Relaxed point defects in InAlSiMgO6 (R3)

Each is one defect in a periodic cell, named by the atoms that it adds and removes. Nearby atoms may have rearranged, and its site needn't be the most stable one. Unless it was free, the lattice is the bulk crystal's, which may come from another functional.

One interstitial H atom (Al7HIn7Mg7O42Si7), relaxed in r2SCAN with the lattice free:
71
Lattice="5.035 5.7966 4.2492 7.5691 -1.4163 -4.3127 -2.4779 7.2393 -4.2867" pbc="T T T"
Al 5.086 5.817 -6.826
O 7.071 2.961 -5.612
O 4.038 4.586 -5.637
O 1.601 5.515 -5.598
O 6.618 5.531 -5.636
O 4.563 7.28 -5.603
O 6.611 8.95 -5.599
Si 2.544 4.341 -4.685
Si 7.593 4.386 -4.701
Si 5.094 8.698 -4.693
H 8.508 7.839 -4.232
In 7.568 1.484 -3.908
In 5.05 5.791 -3.931
In 7.581 10.229 -3.936
In 0.083 5.839 -3.832
O 6.02 -1.031 -3.507
O 5.516 1.386 -3.501
O 3.498 3.296 -3.492
O 8.532 3.302 -3.512
O 1.133 4.083 -3.467
O 6.176 4.091 -3.507
O 3.012 5.712 -3.496
O 8.037 5.745 -3.502
O 5.98 7.596 -3.475
O 1.016 7.655 -3.474
O 3.648 8.435 -3.475
O 5.551 10.047 -3.522
O 8.504 8.384 -3.418
Al 5.065 2.924 -2.533
Al 2.573 7.238 -2.513
Al 7.478 7.195 -2.39
Mg 0.001 8.677 -1.973
Mg 5.058 0.017 -1.889
Mg 7.577 4.342 -1.906
Mg 2.542 4.361 -1.884
Mg 5.079 8.679 -1.922
Mg 10.119 8.69 -1.91
O 11.568 6.112 -1.377
O 4.139 10.409 -1.372
O 2.019 0.032 -1.297
O 4.021 1.719 -1.33
O 1.559 2.614 -1.321
O 6.601 2.616 -1.328
O 4.53 4.385 -1.315
O 9.577 4.4 -1.349
O 6.54 6.035 -1.289
O 1.521 6.083 -1.3
O 4.066 6.977 -1.299
O 9.098 6.98 -1.326
O 7.02 8.701 -1.279
O 1.62 11.31 -1.289
O 1.974 8.806 -1.229
Si 2.736 10.225 -0.508
Si 2.532 1.47 -0.416
Si 5.046 5.8 -0.392
Si 10.088 5.845 -0.44
In 5.04 2.914 0.357
In 2.542 7.235 0.437
In 7.566 7.263 0.48
O 1.105 1.16 0.783
O 2.983 2.82 0.782
O 5.994 4.723 0.803
O 3.645 5.505 0.799
O 8.689 5.521 0.764
O 5.497 7.163 0.787
O 3.464 9.103 0.758
O 3.012 11.469 0.752
Al 7.588 4.363 1.739
Al 5.053 8.72 1.744
Al 2.53 4.345 1.758
Mg 5.048 5.829 2.386
